Relaxed point defects in SrCaZn2As3 (C2/m)

Each is one defect in a periodic cell, named by the atoms that it adds and removes. Nearby atoms may have rearranged, and its site needn't be the most stable one. Unless it was free, the lattice is the bulk crystal's, which may come from another functional.

Rb in place of one Sr atom (As48Ca16RbSr15Zn32, charge -1), relaxed in r2SCAN:
112
Lattice="7.1308 -8.5031 -9.4184 -7.1308 -8.5031 9.4184 -8.7555 -8.5031 -9.468" pbc="T T T"
As -1.274 -14.827 -16.183
Rb -3.096 -17.003 -14.593
Sr 0.687 -14.89 -13.674
As -4.925 -19.176 -12.941
As -4.924 -14.832 -12.938
As -1.134 -12.76 -12.194
As -1.048 -17.004 -12.101
Zn -6.799 -19.136 -11.206
Zn -6.8 -14.87 -11.206
Zn 1.177 -12.757 -11.159
Zn -6.768 -10.629 -11.194
Ca -3.877 -17.005 -11.056
Ca -3.891 -12.76 -11.007
Ca 4.058 -10.628 -10.962
Zn -1.148 -14.873 -10.8
Zn -1.17 -10.629 -10.838
As -6.618 -21.244 -9.829
As -6.624 -17.003 -9.826
As -6.619 -12.761 -9.828
As 1.319 -10.625 -9.786
As -2.95 -19.127 -9.091
As -2.952 -14.884 -9.09
As -2.95 -10.629 -9.097
As 4.995 -8.502 -9.07
Zn -8.384 -21.243 -8.088
Zn -8.392 -17.006 -8.065
Zn -8.385 -12.765 -8.086
Zn -8.402 -8.502 -8.059
Zn -0.455 -14.88 -8.031
Zn -0.455 -10.627 -8.039
Ca -5.688 -19.123 -7.92
Ca -5.689 -14.884 -7.92
Ca 2.264 -12.75 -7.868
Ca -5.686 -10.631 -7.922
Ca 2.274 -8.499 -7.864
Zn -2.797 -17.006 -7.717
Zn -2.805 -12.757 -7.718
Zn 5.13 -10.606 -7.653
Zn -2.798 -8.501 -7.72
As -8.407 -10.678 -6.764
As -8.431 -19.127 -6.704
As -8.432 -14.882 -6.704
As -0.501 -12.751 -6.679
As -0.492 -8.502 -6.68
As -4.726 -21.254 -5.95
As -4.726 -12.753 -5.951
As -4.722 -8.5 -5.951
As -4.723 -17.003 -5.949
As 3.167 -10.673 -5.924
As 3.173 -6.33 -5.923
Sr -10.276 -21.274 -5.24
Sr -10.27 -17.004 -5.242
Sr -2.335 -14.878 -5.214
Sr -10.278 -12.735 -5.24
Sr -2.336 -10.625 -5.217
Sr -2.335 -6.378 -5.216
Sr -6.442 -10.614 -4.255
Sr -6.432 -19.131 -4.248
Sr -6.432 -14.876 -4.248
Sr 1.497 -12.763 -4.23
Sr 1.524 -8.499 -4.228
Sr 1.498 -4.24 -4.23
As -11.974 -19.125 -3.537
As -4.04 -17.005 -3.508
As -11.974 -14.885 -3.537
As -4.044 -12.751 -3.51
As -4.02 -8.502 -3.511
As -4.043 -4.252 -3.51
As -8.27 -17.005 -2.784
As -0.329 -14.879 -2.757
As -8.265 -12.747 -2.776
As -0.351 -10.624 -2.766
As -0.352 -6.376 -2.766
Zn -13.901 -14.873 -1.776
Zn -5.962 -17.001 -1.743
Zn -5.955 -12.743 -1.739
Zn -5.909 -8.497 -1.704
Ca -11.019 -17.004 -1.581
Ca -11.021 -12.747 -1.59
Ca -3.074 -14.877 -1.544
Ca -3.076 -10.627 -1.546
Ca -3.076 -6.375 -1.546
Zn -0.362 -17.004 -1.391
Zn -8.3 -14.877 -1.42
Zn -0.365 -12.746 -1.397
Zn -8.275 -10.636 -1.382
Zn -0.365 -8.5 -1.402
Zn -0.365 -4.254 -1.395
As -13.757 -17.002 -0.406
As -5.812 -14.877 -0.367
As -5.786 -10.636 -0.334
As -5.786 -6.362 -0.333
As -10.08 -14.877 0.321
As -2.136 -12.76 0.352
As -2.131 -8.502 0.357
As -2.136 -4.242 0.355
Zn -7.585 -14.881 1.38
Zn -7.584 -10.629 1.387
Ca -12.815 -14.872 1.496
Ca -4.86 -8.5 1.549
Ca -4.866 -12.754 1.551
Zn -9.936 -12.749 1.701
Zn -1.981 -10.635 1.724
Zn -1.983 -6.368 1.724
Zn -1.996 -14.9 1.76
As -7.631 -12.755 2.739
As -7.619 -8.502 2.748
As -3.902 -10.617 3.495
As -3.903 -6.382 3.495
Sr -9.465 -10.628 4.205
Sr -5.609 -8.5 5.201
As -7.458 -10.625 6.661

One interstitial H atom (As24Ca8HSr8Zn16, charge +1), loosely relaxed in r2SCAN:
57
Lattice="7.9431 -6.3774 0.0248 0.8123 -6.3774 9.4432 -7.9431 -10.6289 -0.0248" pbc="T T T"
As -2.132 -12.767 0.329
As -2.133 -8.531 0.317
As -2.137 -4.272 0.34
As 5.809 -6.393 0.38
Zn 0.35 -16.99 1.408
Zn 0.382 -12.736 1.414
Zn 0.384 -8.492 1.409
Zn 0.364 -4.231 1.395
Ca -4.876 -12.75 1.534
Ca -4.868 -8.5 1.538
Ca 3.07 -6.363 1.548
Ca 3.078 -10.623 1.56
Zn -1.967 -14.877 1.705
Zn -1.963 -10.634 1.709
Zn 5.977 -8.524 1.73
Zn -1.972 -6.393 1.704
As 0.331 -10.612 2.749
As 0.324 -6.363 2.74
As 0.328 -14.87 2.774
As 0.327 -2.1 2.776
As -3.893 -14.871 3.482
As 4.052 -12.744 3.503
As -3.908 -10.624 3.485
As 4.055 -8.498 3.501
Sr -1.604 -17.007 4.156
Sr -1.507 -12.75 4.204
Sr 6.436 -10.625 4.227
Sr -1.499 -8.495 4.214
Sr 2.357 -14.842 5.217
Sr -5.587 -12.812 5.195
Sr 2.325 -10.617 5.205
Sr 2.308 -6.406 5.193
H 0.694 -17.055 5.347
As -3.227 -14.895 5.915
As 4.71 -12.761 5.934
As -3.23 -10.638 5.914
As 4.71 -8.517 5.937
As 0.492 -12.725 6.649
As 0.486 -21.323 6.654
As 0.486 -8.52 6.674
As 0.495 -17.033 6.897
Zn 2.903 -16.999 7.731
Zn -5.148 -14.908 7.683
Zn 2.809 -12.716 7.705
Zn 2.784 -8.496 7.715
Ca -2.359 -17.024 7.882
Ca 5.699 -14.878 7.897
Ca -2.251 -12.763 7.864
Ca 5.674 -10.645 7.893
Zn 0.454 -10.62 8.05
Zn 0.493 -19.351 8.112
Zn 0.51 -14.685 8.117
Zn 0.444 -6.419 8.051
As 2.94 -19.129 9.074
As -5.022 -16.996 9.078
As 2.942 -14.857 9.069
As 2.942 -10.605 9.089

One interstitial H atom (As24Ca8HSr8Zn16, charge -1), relaxed in r2SCAN:
57
Lattice="7.9431 -6.3774 0.0248 0.8123 -6.3774 9.4432 -7.9431 -10.6289 -0.0248" pbc="T T T"
As -2.145 -12.79 0.319
As -2.145 -8.502 0.33
As 5.781 -6.385 0.369
As -2.104 -4.276 0.443
Zn 0.329 -16.976 1.369
Zn 0.334 -12.755 1.423
Zn 0.344 -8.472 1.436
Zn 0.341 -4.248 1.418
Ca -4.914 -12.776 1.462
Ca -4.926 -8.478 1.471
Zn -1.935 -10.635 1.643
Ca 3.059 -10.629 1.585
Ca 3.044 -6.362 1.581
Zn -1.985 -14.888 1.73
H -4.349 -10.629 1.671
Zn 5.974 -8.486 1.768
Zn -1.976 -6.418 1.768
As 0.303 -14.869 2.787
As 0.32 -10.617 2.777
As 0.315 -6.373 2.819
As 0.334 -2.084 2.762
As -3.954 -10.628 3.245
As -3.912 -14.881 3.49
As 4.029 -12.759 3.53
As 4.036 -8.49 3.519
Sr -1.506 -16.991 4.246
Sr -1.595 -12.688 4.236
Sr 6.408 -10.623 4.232
Sr -1.6 -8.58 4.26
Sr 2.374 -14.964 5.214
Sr -5.568 -12.669 5.169
Sr 2.294 -10.656 5.226
Sr 2.308 -6.376 5.252
As -3.255 -14.877 5.93
As 4.699 -12.767 5.968
As 4.682 -8.515 5.956
As -3.226 -10.626 6.137
As 0.452 -21.246 6.629
As 0.484 -17.017 6.704
As 0.473 -12.788 6.667
As 0.432 -8.548 6.671
Zn -5.204 -14.83 7.659
Zn 2.766 -12.779 7.72
Zn 2.737 -8.526 7.687
Zn 2.856 -16.988 7.78
Ca -2.283 -17.006 7.88
Ca -2.281 -12.7 7.926
Ca 5.672 -10.643 7.894
Zn 0.433 -19.151 8.027
Zn 0.441 -14.889 8.044
Ca 5.651 -14.948 7.965
Zn 0.403 -10.668 8.044
Zn 0.403 -6.386 8.001
As -5.102 -16.989 8.954
As 2.903 -19.12 9.129
As 2.914 -10.637 9.077
As 2.918 -14.851 9.157

One interstitial Ag atom (AgAs24Ca8Sr8Zn16, charge +1), relaxed in r2SCAN:
57
Lattice="7.9431 -6.3774 0.0248 0.8123 -6.3774 9.4432 -7.9431 -10.6289 -0.0248" pbc="T T T"
As -2.206 -4.271 0.327
As -2.135 -12.775 0.354
As -2.114 -8.519 0.402
As 5.834 -6.413 0.396
Zn 0.14 -4.249 1.151
Zn 0.383 -16.935 1.371
Zn 0.364 -12.726 1.413
Zn 0.37 -8.54 1.385
Ca -4.842 -12.676 1.532
Ca 3.039 -10.617 1.597
Ca -4.87 -8.486 1.554
Ca 3.103 -6.414 1.556
Zn -1.91 -14.891 1.656
Zn -1.978 -10.645 1.749
Zn -2.035 -6.364 1.741
Zn 5.933 -8.533 1.764
As 0.319 -14.854 2.777
As 0.321 -10.618 2.784
As 0.27 -6.42 2.774
As 0.278 -2.046 2.77
Ag 1.629 -4.248 3.239
As -3.779 -14.839 3.542
As 4.022 -12.728 3.536
As -3.893 -10.586 3.517
As 4.041 -8.482 3.545
Sr -1.507 -12.732 4.245
Sr -1.533 -8.502 4.238
Sr -1.505 -16.999 4.269
Sr 6.367 -10.631 4.268
Sr 2.317 -14.885 5.24
Sr 2.313 -10.638 5.242
Sr -5.57 -12.66 5.316
Sr 2.375 -6.47 5.343
As -3.255 -14.905 5.988
As 4.682 -12.772 5.965
As -3.23 -10.645 5.953
As 4.713 -8.541 5.979
As 0.482 -21.272 6.67
As 0.484 -17 6.728
As 0.475 -12.787 6.696
As 0.475 -8.524 6.698
Zn -5.184 -14.854 7.725
Zn 2.772 -12.737 7.736
Zn 2.793 -16.965 7.767
Zn 2.782 -8.528 7.755
Ca -2.249 -17.016 7.907
Ca 5.667 -14.867 7.894
Ca -2.277 -12.798 7.894
Ca 5.672 -10.646 7.916
Zn 0.373 -10.657 7.967
Zn 0.439 -6.394 8.044
Zn 0.445 -19.141 8.062
Zn 0.446 -14.884 8.083
As 2.936 -19.102 9.109
As -4.994 -16.978 9.059
As 2.959 -14.851 9.113
As 2.936 -10.615 9.119

One interstitial Ag atom (AgAs24Ca8Sr8Zn16, charge -1), relaxed in r2SCAN:
57
Lattice="7.9431 -6.3774 0.0248 0.8123 -6.3774 9.4432 -7.9431 -10.6289 -0.0248" pbc="T T T"
As -2.123 -12.754 0.344
As -2.192 -4.253 0.327
As -2.104 -8.492 0.391
As 5.845 -6.392 0.38
Zn 0.152 -4.255 1.172
Zn 0.384 -16.925 1.401
Zn 0.359 -12.723 1.432
Zn 0.371 -8.548 1.41
Ca -4.827 -12.694 1.538
Ca 3.057 -10.624 1.605
Ca -4.852 -8.499 1.561
Ca 3.122 -6.418 1.581
Zn -1.914 -14.868 1.653
Zn -1.975 -10.63 1.73
Zn 5.931 -8.51 1.742
Zn -2.022 -6.357 1.725
As 0.332 -14.845 2.805
As 0.331 -10.621 2.81
As 0.288 -6.43 2.793
As 0.291 -2.035 2.783
Ag 1.617 -4.234 3.294
As -3.769 -14.878 3.491
As 4.042 -12.757 3.484
As -3.87 -10.624 3.462
As 4.062 -8.517 3.494
Sr -1.559 -8.506 4.233
Sr -1.53 -17.003 4.263
Sr -1.54 -12.726 4.25
Sr 6.345 -10.627 4.26
Sr 2.345 -14.887 5.238
Sr 2.344 -10.642 5.242
Sr -5.536 -12.657 5.319
Sr 2.406 -6.471 5.331
As -3.267 -14.883 6.04
As 4.667 -12.757 6.005
As -3.246 -10.6 6.017
As 4.693 -8.51 6.036
As 0.479 -21.272 6.632
As 0.474 -16.998 6.706
As 0.458 -12.783 6.669
As 0.462 -8.527 6.672
Zn -5.183 -14.874 7.733
Zn 2.766 -12.756 7.737
Zn 2.795 -16.979 7.788
Zn 2.776 -8.548 7.775
Ca -2.272 -17.001 7.905
Ca 5.648 -14.854 7.894
Ca -2.3 -12.781 7.883
Ca 5.657 -10.643 7.901
Zn 0.439 -19.145 8.035
Zn 0.364 -10.654 7.954
Zn 0.44 -6.394 8.024
Zn 0.443 -14.877 8.061
As 2.921 -19.122 9.114
As -5.012 -17.001 9.062
As 2.945 -14.864 9.118
As 2.926 -10.643 9.117

One interstitial Li atom (As24Ca8LiSr8Zn16, charge -1), loosely relaxed in r2SCAN:
57
Lattice="7.9431 -6.3774 0.0248 0.8123 -6.3774 9.4432 -7.9431 -10.6289 -0.0248" pbc="T T T"
Li -0.035 -10.629 0.004
As -2.102 -12.745 0.343
As -2.102 -8.512 0.346
As -2.122 -4.249 0.337
As 5.827 -6.377 0.366
Zn 0.362 -17.013 1.409
Zn 0.357 -4.219 1.405
Zn 0.399 -12.854 1.465
Ca -4.854 -12.771 1.538
Ca -4.84 -8.507 1.538
Zn 0.4 -8.386 1.463
Ca 3.127 -10.632 1.567
Ca 3.11 -6.362 1.567
Zn -1.952 -14.886 1.697
Zn 5.979 -8.495 1.72
Zn -1.959 -6.363 1.694
Zn -2.084 -10.623 1.761
As 0.307 -10.613 2.717
As 0.352 -14.905 2.807
As 0.347 -6.322 2.796
As 0.337 -2.109 2.783
As -3.834 -14.882 3.439
As 4.09 -12.752 3.449
As -3.909 -10.632 3.452
As 4.085 -8.498 3.467
Sr -1.523 -17.007 4.233
Sr -1.548 -12.764 4.212
Sr 6.4 -10.619 4.238
Sr -1.528 -8.472 4.221
Sr 2.356 -14.877 5.227
Sr -5.607 -12.79 5.194
Sr 2.332 -10.635 5.203
Sr 2.352 -6.393 5.223
As -3.281 -14.889 5.988
As 4.642 -12.759 5.999
As -3.23 -10.63 5.964
As 4.667 -8.513 5.995
As 0.462 -21.319 6.644
As 0.457 -12.735 6.631
As 0.499 -17.028 6.721
As 0.472 -8.526 6.655
Zn 2.884 -17.017 7.686
Zn -5.173 -14.904 7.72
Zn 2.761 -12.752 7.742
Zn 2.774 -8.518 7.741
Ca -2.322 -17.009 7.868
Ca 5.663 -14.87 7.901
Ca -2.295 -12.757 7.876
Ca 5.643 -10.648 7.896
Zn 0.417 -19.256 7.978
Zn 0.413 -14.787 7.972
Zn 0.447 -10.628 8.03
Zn 0.452 -6.416 8.034
As 2.913 -19.132 9.093
As -5.012 -17.017 9.077
As 2.912 -14.892 9.095
As 2.926 -10.633 9.097

One interstitial Li atom (As48Ca16LiSr16Zn32, charge +1), relaxed in r2SCAN:
113
Lattice="7.1308 -8.5031 -9.4184 -7.1308 -8.5031 9.4184 -8.7555 -8.5031 -9.468" pbc="T T T"
As -1.287 -14.842 -16.099
Sr -3.139 -16.993 -14.64
Sr 0.713 -14.879 -13.656
As -4.84 -19.132 -12.962
As -4.853 -14.88 -12.953
As -1.14 -17.011 -12.205
As -1.135 -12.759 -12.202
Zn -6.665 -10.629 -11.254
Zn -6.766 -19.129 -11.196
Zn -6.78 -14.888 -11.201
Zn 1.171 -12.751 -11.165
Ca -3.881 -17.009 -10.991
Ca -3.871 -12.768 -10.991
Ca 4.011 -10.63 -10.99
Zn -1.166 -14.887 -10.843
Zn -1.165 -10.634 -10.846
As -6.62 -21.257 -9.816
As -6.621 -17.003 -9.816
As -6.634 -12.746 -9.815
As 1.318 -10.627 -9.782
As -2.945 -19.135 -9.096
As -2.943 -14.886 -9.092
As -2.944 -10.632 -9.103
As 5.01 -8.515 -9.071
Zn -8.403 -21.236 -8.079
Zn -8.406 -17.026 -8.079
Zn -0.46 -14.878 -8.043
Zn -8.362 -12.861 -8.016
Zn -0.46 -10.625 -8.039
Zn -8.363 -8.394 -8.017
Ca -5.678 -19.131 -7.91
Ca -5.664 -14.896 -7.907
Ca 2.246 -12.766 -7.894
Ca -5.64 -10.628 -7.898
Ca 2.246 -8.49 -7.894
Zn -2.793 -17.016 -7.715
Zn -2.796 -12.756 -7.721
Zn -2.796 -8.508 -7.72
Zn 5.031 -10.631 -7.625
As -8.46 -10.628 -6.764
As -8.431 -19.132 -6.707
As -8.419 -14.918 -6.681
As -0.49 -12.753 -6.683
As -0.49 -8.499 -6.683
As -4.725 -12.754 -5.956
As -4.725 -8.503 -5.956
As -4.715 -21.252 -5.95
As -4.715 -17.012 -5.949
As 3.178 -10.628 -5.92
As 3.229 -6.379 -5.932
Sr -10.266 -21.253 -5.235
Sr -10.267 -17.012 -5.235
Sr -2.338 -14.879 -5.229
Sr -10.269 -12.768 -5.221
Sr -2.322 -10.629 -5.212
Sr -2.338 -6.379 -5.229
Sr -6.435 -19.133 -4.255
Sr -6.44 -10.629 -4.26
Sr -6.418 -14.882 -4.237
Sr 1.511 -12.75 -4.231
Sr 1.51 -8.507 -4.231
Sr 1.514 -4.265 -4.245
As -11.938 -19.133 -3.545
As -4.031 -17.007 -3.511
As -11.984 -14.884 -3.535
As -4.04 -12.749 -3.518
As -4.041 -8.51 -3.518
As -4.031 -4.252 -3.512
As -8.266 -17.008 -2.784
As -0.337 -14.843 -2.785
As -8.27 -12.756 -2.787
As -0.324 -10.63 -2.759
As -0.338 -6.417 -2.785
Zn -13.909 -14.869 -1.782
Zn -5.961 -12.745 -1.751
Zn -5.963 -8.508 -1.751
Zn -5.96 -17.006 -1.745
Ca -11.002 -16.996 -1.572
Ca -3.091 -14.866 -1.56
Ca -11.011 -12.755 -1.573
Ca -3.078 -10.63 -1.556
Ca -3.092 -6.393 -1.56
Zn -0.389 -16.901 -1.45
Zn -8.296 -14.883 -1.424
Zn -0.349 -12.736 -1.387
Zn -8.295 -10.634 -1.422
Zn -0.352 -8.526 -1.387
Zn -0.389 -4.361 -1.449
As -13.765 -17.013 -0.397
As -5.812 -14.875 -0.374
As -5.809 -10.627 -0.37
As -5.813 -6.378 -0.374
Li -0.028 -2.125 0.005
As -10.073 -14.88 0.326
As -2.134 -12.759 0.349
As -2.121 -4.243 0.348
As -2.135 -8.504 0.35
Zn -7.589 -14.874 1.376
Zn -7.59 -10.624 1.375
Ca -12.794 -14.865 1.511
Ca -4.874 -12.752 1.525
Ca -4.875 -8.503 1.525
Zn -1.975 -14.874 1.735
Zn -9.923 -12.75 1.703
Zn -1.989 -10.633 1.729
Zn -1.976 -6.388 1.734
As -7.616 -12.75 2.739
As -7.616 -8.502 2.739
As -3.916 -10.629 3.495
As -3.902 -6.375 3.487
Sr -9.447 -10.629 4.211
Sr -5.616 -8.491 5.175
As -7.43 -10.63 6.716

One interstitial Na atom (As24Ca8NaSr8Zn16, charge -1), loosely relaxed in r2SCAN:
57
Lattice="7.9431 -6.3774 0.0248 0.8123 -6.3774 9.4432 -7.9431 -10.6289 -0.0248" pbc="T T T"
Na 0.016 -2.123 0.003
As -2.102 -12.752 0.35
As -2.093 -8.499 0.355
As 5.87 -6.377 0.377
As -2.081 -4.253 0.351
Zn 0.379 -12.715 1.408
Zn 0.389 -8.511 1.418
Zn 0.46 -16.859 1.527
Ca -4.805 -8.478 1.549
Zn 0.452 -4.378 1.527
Ca -4.788 -12.754 1.565
Ca 3.115 -10.643 1.563
Ca 3.135 -6.379 1.568
Zn -1.923 -14.865 1.704
Zn -1.941 -10.621 1.701
Zn -1.925 -6.38 1.708
Zn 5.863 -8.493 1.829
As 0.376 -14.798 2.823
As 0.361 -10.614 2.782
As 0.377 -6.421 2.832
As 0.328 -2.104 2.805
As -3.825 -14.875 3.439
As -3.837 -10.621 3.45
As 4.129 -12.751 3.476
As 4.048 -8.505 3.486
Sr -1.496 -16.964 4.248
Sr -1.526 -12.737 4.221
Sr -1.511 -8.507 4.22
Sr 6.415 -10.641 4.25
Sr 2.378 -14.901 5.238
Sr -5.58 -12.748 5.208
Sr 2.353 -10.669 5.215
Sr 2.382 -6.368 5.23
As -3.281 -14.884 5.982
As 4.68 -12.763 6.022
As -3.253 -10.638 5.984
As 4.748 -8.5 5.996
As 0.475 -21.212 6.627
As 0.479 -12.839 6.635
As 0.519 -8.526 6.648
As 0.494 -17.021 6.677
Zn -5.17 -14.879 7.731
Zn 2.936 -8.511 7.659
Zn 2.797 -17.017 7.758
Zn 2.779 -12.769 7.755
Ca -2.262 -16.991 7.894
Ca 5.632 -14.884 7.894
Ca -2.287 -12.784 7.885
Zn 0.378 -10.774 7.918
Ca 5.656 -10.623 7.916
Zn 0.371 -6.262 7.903
Zn 0.463 -19.121 8.044
Zn 0.476 -14.92 8.052
As 2.947 -19.137 9.105
As -5.009 -17.006 9.081
As 2.954 -14.884 9.109
As 2.925 -10.628 9.104

One interstitial Na atom (As48Ca16NaSr16Zn32, charge +1), relaxed in r2SCAN:
113
Lattice="7.1308 -8.5031 -9.4184 -7.1308 -8.5031 9.4184 -8.7555 -8.5031 -9.468" pbc="T T T"
As -1.284 -14.815 -16.077
Sr -3.135 -16.986 -14.622
Sr 0.716 -14.879 -13.649
As -4.84 -19.133 -12.957
As -4.859 -14.878 -12.952
As -1.139 -17.009 -12.196
As -1.137 -12.758 -12.199
Zn -6.648 -10.631 -11.3
Zn -6.767 -19.129 -11.196
Zn -6.788 -14.89 -11.201
Zn 1.171 -12.749 -11.165
Ca -3.883 -17.008 -10.986
Ca -3.876 -12.77 -10.986
Ca 4.006 -10.63 -10.999
Zn -1.166 -14.885 -10.839
Zn -1.167 -10.634 -10.845
As -6.623 -21.256 -9.817
As -6.624 -17.004 -9.817
As -6.643 -12.755 -9.816
As 1.319 -10.627 -9.783
As -2.948 -19.135 -9.095
As -2.944 -14.884 -9.092
As -2.945 -10.632 -9.102
As 5.017 -8.503 -9.069
Zn -8.404 -21.229 -8.08
Zn -8.405 -17.034 -8.08
Zn -0.46 -14.875 -8.047
Zn -8.325 -12.89 -7.953
Zn -0.459 -10.624 -8.041
Zn -8.322 -8.366 -7.952
Ca -5.681 -19.132 -7.912
Ca -5.66 -14.901 -7.908
Ca 2.251 -12.766 -7.899
Ca -5.631 -10.628 -7.886
Ca 2.25 -8.488 -7.899
Zn -2.797 -17.013 -7.719
Zn -2.796 -12.754 -7.721
Zn -2.796 -8.509 -7.72
Zn 5.023 -10.626 -7.585
As -8.432 -19.132 -6.705
As -8.415 -14.945 -6.658
As -0.489 -12.751 -6.686
As -8.458 -10.628 -6.675
As -0.489 -8.5 -6.686
As -4.718 -21.251 -5.95
As -4.725 -12.755 -5.954
As -4.725 -8.503 -5.954
As -4.718 -17.013 -5.95
As 3.17 -10.627 -5.912
As 3.234 -6.38 -5.934
Sr -10.269 -21.25 -5.23
Sr -10.269 -17.015 -5.231
Sr -2.342 -14.878 -5.237
Sr -10.267 -12.775 -5.206
Sr -2.319 -10.628 -5.213
Sr -2.342 -6.378 -5.237
Sr -6.438 -19.132 -4.254
Sr 1.509 -4.272 -4.263
Sr -6.414 -14.882 -4.23
Sr 1.513 -12.746 -4.236
Sr -6.431 -10.629 -4.236
Sr 1.513 -8.511 -4.236
As -11.926 -19.134 -3.555
As -4.031 -17.006 -3.513
As -11.99 -14.885 -3.533
As -4.038 -12.748 -3.517
As -4.039 -8.51 -3.517
As -4.031 -4.252 -3.514
As -8.268 -17.01 -2.781
As -0.341 -14.816 -2.809
As -8.269 -12.759 -2.778
As -0.325 -10.629 -2.762
As -0.341 -6.443 -2.809
Zn -13.92 -14.868 -1.782
Zn -5.96 -17.007 -1.746
Zn -5.959 -12.748 -1.748
Zn -5.96 -8.504 -1.747
Ca -11.007 -16.995 -1.568
Ca -3.096 -14.861 -1.559
Ca -11.014 -12.757 -1.569
Ca -3.076 -10.629 -1.555
Ca -3.096 -6.398 -1.558
Zn -0.432 -16.872 -1.515
Zn -0.431 -4.39 -1.512
Zn -8.296 -14.886 -1.42
Zn -0.351 -12.727 -1.387
Zn -8.298 -10.635 -1.419
Zn -0.353 -8.532 -1.387
As -13.775 -17.006 -0.4
As -5.813 -14.876 -0.375
As -5.808 -10.626 -0.372
As -5.812 -6.375 -0.375
Na 0 -2.126 0.001
As -10.075 -14.882 0.326
As -2.133 -12.757 0.35
As -2.133 -8.505 0.35
As -2.112 -4.252 0.351
Zn -7.59 -14.876 1.372
Zn -7.589 -10.623 1.37
Ca -12.791 -14.859 1.51
Ca -4.873 -12.753 1.519
Ca -4.873 -8.501 1.52
Zn -1.968 -14.872 1.734
Zn -9.928 -12.754 1.698
Zn -1.989 -10.632 1.729
Zn -1.968 -6.389 1.733
As -7.618 -12.752 2.729
As -7.617 -8.499 2.73
As -3.917 -10.628 3.49
As -3.898 -6.373 3.485
Sr -9.456 -10.629 4.187
Sr -5.621 -8.484 5.157
As -7.429 -10.631 6.627

One interstitial Mg atom (As24Ca8MgSr8Zn16, charge +2), relaxed in r2SCAN:
57
Lattice="7.9431 -6.3774 0.0248 0.8123 -6.3774 9.4432 -7.9431 -10.6289 -0.0248" pbc="T T T"
Mg -0.017 -10.632 0
As -2.109 -8.544 0.345
As -2.13 -4.271 0.335
As -2.107 -12.757 0.359
As 5.814 -6.39 0.374
Zn 0.35 -17.027 1.389
Zn 0.359 -4.208 1.382
Zn 0.412 -12.933 1.477
Ca -4.893 -12.772 1.535
Ca -4.865 -8.506 1.544
Zn 0.43 -8.305 1.473
Ca 3.152 -10.614 1.589
Ca 3.098 -6.345 1.572
Zn -1.961 -14.917 1.738
Zn 5.97 -8.508 1.744
Zn -1.961 -6.364 1.729
Zn -2.153 -10.633 1.829
As 0.287 -10.609 2.667
As 0.338 -14.938 2.813
As 0.333 -6.294 2.795
As 0.321 -2.113 2.763
As -3.872 -14.878 3.497
As 4.05 -12.746 3.504
As -3.973 -10.624 3.519
As 4.054 -8.487 3.513
Sr -1.516 -17.03 4.248
Sr -1.533 -12.785 4.22
Sr 6.412 -10.607 4.247
Sr -1.504 -8.455 4.243
Sr 2.34 -14.856 5.221
Sr -5.633 -12.808 5.17
Sr 2.325 -10.611 5.193
Sr 2.34 -6.403 5.214
As -3.242 -14.893 5.935
As 4.681 -12.762 5.942
As -3.168 -10.638 5.898
As 4.697 -8.526 5.949
As 0.474 -21.347 6.644
As 0.469 -12.702 6.625
As 0.487 -8.523 6.672
As 0.52 -17.032 6.772
Zn 2.952 -17.008 7.617
Zn -5.173 -14.9 7.684
Zn 2.771 -12.724 7.7
Zn 2.781 -8.503 7.72
Ca -2.346 -17.026 7.845
Ca 5.701 -14.869 7.904
Ca -2.269 -12.757 7.87
Ca 5.654 -10.664 7.891
Zn 0.389 -19.339 7.97
Zn 0.402 -14.708 7.963
Zn 0.457 -10.613 8.049
Zn 0.449 -6.429 8.053
As 2.918 -19.099 9.094
As -5.005 -16.992 9.078
As 2.917 -14.882 9.08
As 2.938 -10.621 9.087

One interstitial Mg atom (As24Ca8MgSr8Zn16), relaxed in r2SCAN:
57
Lattice="7.9431 -6.3774 0.0248 0.8123 -6.3774 9.4432 -7.9431 -10.6289 -0.0248" pbc="T T T"
Mg 0.024 -2.121 0.004
As -2.095 -12.746 0.348
As -2.099 -8.504 0.352
As 5.874 -6.386 0.372
As -2.071 -4.248 0.36
Zn 0.38 -12.703 1.417
Zn 0.379 -8.525 1.42
Zn 0.438 -16.798 1.494
Zn 0.44 -4.417 1.528
Ca -4.76 -12.746 1.568
Ca 3.095 -10.647 1.577
Ca -4.811 -8.474 1.555
Ca 3.121 -6.387 1.58
Zn -1.937 -14.848 1.72
Zn -1.948 -10.614 1.72
Zn -1.925 -6.405 1.727
Zn 5.817 -8.495 1.823
As 0.317 -2.097 2.696
As 0.371 -14.786 2.831
As 0.356 -10.609 2.807
As 0.378 -6.44 2.849
As -3.85 -14.886 3.441
As 4.114 -12.768 3.478
As -3.856 -10.62 3.461
As 4.013 -8.513 3.49
Sr -1.524 -16.96 4.239
Sr -1.54 -12.734 4.228
Sr 6.397 -10.654 4.244
Sr -1.521 -8.511 4.26
Sr 2.39 -14.901 5.232
Sr -5.574 -12.744 5.171
Sr 2.373 -10.677 5.219
Sr 2.394 -6.353 5.234
As -3.267 -14.87 5.976
As 4.701 -12.747 6.016
As -3.238 -10.639 5.969
As 4.779 -8.493 5.987
As 0.468 -21.194 6.605
As 0.493 -17.027 6.649
As 0.479 -12.85 6.629
As 0.535 -8.528 6.757
Zn 2.796 -17.024 7.737
Zn -5.172 -14.854 7.701
Zn 2.788 -12.789 7.74
Zn 2.985 -8.513 7.661
Ca -2.248 -16.991 7.88
Ca 5.606 -14.889 7.885
Ca -2.286 -12.786 7.875
Ca 5.666 -10.617 7.901
Zn 0.381 -6.215 7.912
Zn 0.465 -19.11 8.036
Zn 0.471 -14.938 8.042
Zn 0.397 -10.831 7.953
As 2.945 -19.133 9.104
As -5.026 -17.01 9.069
As 2.943 -14.892 9.11
As 2.914 -10.622 9.11
